Relaxed structures from a DFT study of cyclo[C(CHCH2)CHCHCHCH] adsorbed on Ru(10-11)

They can include metastable forms and reference structures, such as a clean host or a free molecule. Learned potentials proposed many of the starting structures, and made any amorphous part.

A slab (C7H7Ru56), relaxed in rev-vdW-DF2 with the first 28 atoms held:
70
Lattice="9.7555 0 0 -4.8777 9.4871 0 0 0 22.5" pbc="T T F"
Ru 3.493 0 6
Ru 8.371 1.355 6
Ru 3.493 2.711 6
Ru -1.385 4.066 6
Ru 3.493 5.421 6
Ru -1.385 6.777 6
Ru 3.493 8.132 6
Ru 0.866 0 6.343
Ru 5.743 1.355 6.343
Ru 0.866 2.711 6.343
Ru 5.744 4.066 6.343
Ru 0.866 5.421 6.343
Ru 5.744 6.777 6.343
Ru 0.866 8.132 6.343
Ru 7.241 0 8.058
Ru 2.363 1.355 8.058
Ru 7.241 2.711 8.058
Ru 2.363 4.066 8.058
Ru -2.515 5.421 8.058
Ru 2.363 6.777 8.058
Ru -2.515 8.132 8.058
Ru 4.614 0 8.401
Ru -0.264 1.355 8.401
Ru 4.614 2.711 8.401
Ru -0.264 4.066 8.401
Ru 4.614 5.421 8.401
Ru -0.264 6.777 8.401
Ru 4.614 8.132 8.401
Ru 6.094 1.357 10.142
Ru 6.086 4.065 10.149
Ru 1.21 5.429 10.15
Ru 1.227 8.142 10.135
Ru 1.238 0.009 10.161
Ru 1.219 2.711 10.164
Ru 6.094 6.784 10.161
Ru 3.484 1.38 10.467
Ru 8.355 2.69 10.508
Ru 3.463 4.075 10.496
Ru -1.418 5.424 10.498
Ru 3.48 6.793 10.502
Ru -1.404 8.113 10.461
Ru 3.513 9.486 10.473
Ru 4.965 0.001 12.125
Ru 5.011 2.718 12.142
Ru 0.129 4.091 12.143
Ru 5.008 5.407 12.146
Ru 0.135 6.785 12.135
Ru 0.137 1.383 12.188
Ru 5.001 8.125 12.175
Ru 2.388 2.766 12.429
Ru 7.215 4.076 12.419
Ru 2.339 5.435 12.422
Ru -2.49 6.744 12.427
Ru 2.305 8.112 12.44
Ru 7.217 1.373 12.506
Ru -2.444 9.484 12.518
C 7.859 0.111 14.226
C 9.322 0.078 14.203
C 0.45 1.234 14.325
C 5.243 8.341 14.303
C 1.817 0.71 14.542
H 2.5 8.599 14.454
C -3.112 8.764 14.529
C 7.094 1.265 14.641
H 0.117 2.162 14.795
H 4.834 7.451 14.79
H 6.092 1.086 15.038
H 2.596 1.288 15.043
H -2.376 8.125 15.022
H 7.621 2.101 15.11

A slab (C7H7Ru56), relaxed in rev-vdW-DF2 with the first 28 atoms held:
70
Lattice="9.7555 0 0 -4.8777 9.4871 0 0 0 22.5" pbc="T T F"
Ru 3.493 0 6
Ru 8.371 1.355 6
Ru 3.493 2.711 6
Ru -1.385 4.066 6
Ru 3.493 5.421 6
Ru -1.385 6.777 6
Ru 3.493 8.132 6
Ru 0.866 0 6.343
Ru 5.743 1.355 6.343
Ru 0.866 2.711 6.343
Ru 5.744 4.066 6.343
Ru 0.866 5.421 6.343
Ru 5.744 6.777 6.343
Ru 0.866 8.132 6.343
Ru 7.241 0 8.058
Ru 2.363 1.355 8.058
Ru 7.241 2.711 8.058
Ru 2.363 4.066 8.058
Ru -2.515 5.421 8.058
Ru 2.363 6.777 8.058
Ru -2.515 8.132 8.058
Ru 4.614 0 8.401
Ru -0.264 1.355 8.401
Ru 4.614 2.711 8.401
Ru -0.264 4.066 8.401
Ru 4.614 5.421 8.401
Ru -0.264 6.777 8.401
Ru 4.614 8.132 8.401
Ru 1.218 0.006 10.137
Ru 6.095 4.079 10.145
Ru 1.224 5.417 10.141
Ru 6.098 6.787 10.143
Ru 1.214 8.135 10.139
Ru 6.095 1.377 10.169
Ru 1.206 2.716 10.155
Ru 8.331 0.018 10.481
Ru 3.492 1.351 10.488
Ru 8.349 2.724 10.499
Ru 3.474 4.074 10.484
Ru -1.384 5.441 10.504
Ru 3.459 6.787 10.487
Ru -1.358 8.133 10.502
Ru 0.133 1.358 12.137
Ru 4.986 2.76 12.147
Ru 4.987 5.435 12.142
Ru 5.03 8.132 12.127
Ru 4.972 0.025 12.173
Ru 0.108 4.034 12.17
Ru 0.105 6.781 12.22
Ru 2.31 0.012 12.407
Ru 2.346 2.688 12.415
Ru 7.193 4.106 12.418
Ru 2.382 5.384 12.448
Ru -2.566 6.782 12.414
Ru 2.462 8.164 12.44
Ru 7.246 1.405 12.53
C 0.795 5.687 14.157
C 5.124 0.066 14.327
C 0.137 6.972 14.352
C 0.866 8.224 14.392
C 6.204 1.058 14.514
H 0.255 4.812 14.548
H 1.879 5.631 14.477
C 7.444 0.344 14.605
C 2.296 8.392 14.557
H 4.122 0.236 14.735
H -0.881 6.977 14.762
H 8.373 0.748 15.003
H 6.029 2.035 14.963
H 2.943 7.655 15.036

A slab (C7H7Ru56), relaxed in rev-vdW-DF2 with the first 28 atoms held:
70
Lattice="9.7555 0 0 -4.8777 9.4871 0 0 0 22.5" pbc="T T F"
Ru 3.493 0 6
Ru 8.371 1.355 6
Ru 3.493 2.711 6
Ru -1.385 4.066 6
Ru 3.493 5.421 6
Ru -1.385 6.777 6
Ru 3.493 8.132 6
Ru 0.866 0 6.343
Ru 5.743 1.355 6.343
Ru 0.866 2.711 6.343
Ru 5.744 4.066 6.343
Ru 0.866 5.421 6.343
Ru 5.744 6.777 6.343
Ru 0.866 8.132 6.343
Ru 7.241 0 8.058
Ru 2.363 1.355 8.058
Ru 7.241 2.711 8.058
Ru 2.363 4.066 8.058
Ru -2.515 5.421 8.058
Ru 2.363 6.777 8.058
Ru -2.515 8.132 8.058
Ru 4.614 0 8.401
Ru -0.264 1.355 8.401
Ru 4.614 2.711 8.401
Ru -0.264 4.066 8.401
Ru 4.614 5.421 8.401
Ru -0.264 6.777 8.401
Ru 4.614 8.132 8.401
Ru 1.228 0.008 10.113
Ru 1.197 2.719 10.101
Ru 1.222 5.426 10.149
Ru 6.097 6.78 10.135
Ru 6.101 1.37 10.162
Ru 6.088 4.066 10.161
Ru 1.225 8.139 10.161
Ru 8.357 0.007 10.478
Ru 3.468 1.365 10.505
Ru 8.345 2.719 10.478
Ru 3.463 4.06 10.505
Ru -1.41 5.445 10.497
Ru 3.477 6.78 10.48
Ru -1.411 8.132 10.48
Ru 0.148 1.365 12.121
Ru 0.164 4.05 12.134
Ru 5.031 5.44 12.143
Ru 5.015 8.145 12.124
Ru 0.156 9.485 12.114
Ru 5.015 2.728 12.202
Ru 0.164 6.79 12.209
Ru 7.292 1.394 12.425
Ru 7.252 4.065 12.42
Ru 2.377 5.408 12.414
Ru 2.42 8.129 12.443
Ru 2.347 2.737 12.53
Ru -2.546 6.753 12.495
Ru -2.562 9.486 12.523
C 3.667 2.448 14.205
H 4.805 2.384 14.182
C 0.389 7.645 14.238
C 0.212 9.116 14.218
C -0.944 7.015 14.252
C -1.964 8.089 14.329
C -1.237 9.378 14.28
C 2.985 1.171 14.432
H 5.773 0.269 14.788
H -1.088 6.074 14.782
H 1.2 7.19 14.817
H 3.399 3.271 14.879
H -2.831 7.977 14.986
H 2.098 1.198 15.072

A slab (C7H7Ru56), relaxed in rev-vdW-DF2 with the first 28 atoms held:
70
Lattice="9.7555 0 0 -4.8777 9.4871 0 0 0 22.5" pbc="T T F"
Ru 3.493 0 6
Ru 8.371 1.355 6
Ru 3.493 2.711 6
Ru -1.385 4.066 6
Ru 3.493 5.421 6
Ru -1.385 6.777 6
Ru 3.493 8.132 6
Ru 0.866 0 6.343
Ru 5.743 1.355 6.343
Ru 0.866 2.711 6.343
Ru 5.744 4.066 6.343
Ru 0.866 5.421 6.343
Ru 5.744 6.777 6.343
Ru 0.866 8.132 6.343
Ru 7.241 0 8.058
Ru 2.363 1.355 8.058
Ru 7.241 2.711 8.058
Ru 2.363 4.066 8.058
Ru -2.515 5.421 8.058
Ru 2.363 6.777 8.058
Ru -2.515 8.132 8.058
Ru 4.614 0 8.401
Ru -0.264 1.355 8.401
Ru 4.614 2.711 8.401
Ru -0.264 4.066 8.401
Ru 4.614 5.421 8.401
Ru -0.264 6.777 8.401
Ru 4.614 8.132 8.401
Ru 1.216 0.012 10.15
Ru 1.199 2.728 10.095
Ru 1.216 5.419 10.095
Ru 6.102 1.364 10.153
Ru 6.112 4.07 10.184
Ru 6.112 6.783 10.165
Ru 1.216 8.136 10.15
Ru 8.348 0.012 10.481
Ru 3.483 1.384 10.505
Ru 8.342 2.719 10.479
Ru 3.495 4.065 10.513
Ru -1.399 5.441 10.455
Ru 3.489 6.763 10.492
Ru -1.415 8.14 10.492
Ru 0.159 1.374 12.129
Ru 0.172 4.064 12.095
Ru 0.179 6.78 12.109
Ru 5.008 8.16 12.139
Ru 0.136 9.467 12.142
Ru 4.996 2.689 12.202
Ru 4.975 5.451 12.176
Ru 7.258 1.305 12.418
Ru 2.351 8.151 12.423
Ru -2.534 9.484 12.426
Ru 2.337 2.701 12.529
Ru 7.352 4.059 12.52
Ru 2.339 5.457 12.511
Ru -2.491 6.833 12.463
C 4.628 5.252 14.319
C -2.06 5.355 14.306
C 4.722 2.889 14.377
C 3.3 3.269 14.382
C 5.515 4.105 14.406
C 3.238 4.752 14.351
H -2.6 6.34 14.463
C 6.94 4.159 14.602
H -1.037 5.398 14.684
H 5.078 1.961 14.833
H 4.889 6.206 14.786
H 2.585 2.709 15.006
H 2.492 5.263 14.981
H 7.422 3.336 15.137

A slab (C7H7Ru56), relaxed in rev-vdW-DF2 with the first 28 atoms held:
70
Lattice="9.7555 0 0 -4.8777 9.4871 0 0 0 22.5" pbc="T T F"
Ru 3.493 0 6
Ru 8.371 1.355 6
Ru 3.493 2.711 6
Ru -1.385 4.066 6
Ru 3.493 5.421 6
Ru -1.385 6.777 6
Ru 3.493 8.132 6
Ru 0.866 0 6.343
Ru 5.743 1.355 6.343
Ru 0.866 2.711 6.343
Ru 5.744 4.066 6.343
Ru 0.866 5.421 6.343
Ru 5.744 6.777 6.343
Ru 0.866 8.132 6.343
Ru 7.241 0 8.058
Ru 2.363 1.355 8.058
Ru 7.241 2.711 8.058
Ru 2.363 4.066 8.058
Ru -2.515 5.421 8.058
Ru 2.363 6.777 8.058
Ru -2.515 8.132 8.058
Ru 4.614 0 8.401
Ru -0.264 1.355 8.401
Ru 4.614 2.711 8.401
Ru -0.264 4.066 8.401
Ru 4.614 5.421 8.401
Ru -0.264 6.777 8.401
Ru 4.614 8.132 8.401
Ru 1.22 0.006 10.127
Ru 1.219 2.711 10.14
Ru 6.103 6.784 10.136
Ru 6.096 1.358 10.163
Ru 6.088 4.077 10.153
Ru 1.222 5.423 10.155
Ru 1.215 8.148 10.151
Ru 3.48 1.352 10.496
Ru 8.348 2.708 10.49
Ru 3.466 4.078 10.488
Ru -1.379 5.441 10.487
Ru 3.459 6.783 10.489
Ru -1.371 8.148 10.504
Ru 3.466 9.486 10.488
Ru 0.137 1.346 12.142
Ru 5.008 2.754 12.135
Ru 0.119 4.031 12.14
Ru 5.011 5.428 12.142
Ru 5.044 8.139 12.129
Ru 5.014 0.046 12.245
Ru 0.109 6.761 12.156
Ru 7.262 1.433 12.428
Ru 2.329 2.7 12.413
Ru 7.223 4.083 12.417
Ru -2.555 6.76 12.404
Ru 2.382 5.383 12.529
Ru 2.465 8.123 12.469
Ru -2.562 9.486 12.462
C 3.883 0.109 14.256
C 0.295 6.746 14.29
C 1.017 8.023 14.409
C 0.428 9.35 14.378
C 1.3 5.678 14.498
H -1.66 8.76 14.549
H 3.565 1.08 14.647
C 2.583 6.295 14.65
C 2.416 7.746 14.616
H -0.708 6.641 14.72
H 5.922 0.664 14.807
H 1.038 4.705 14.914
H 3.466 5.812 15.067
H 3.121 8.447 15.066
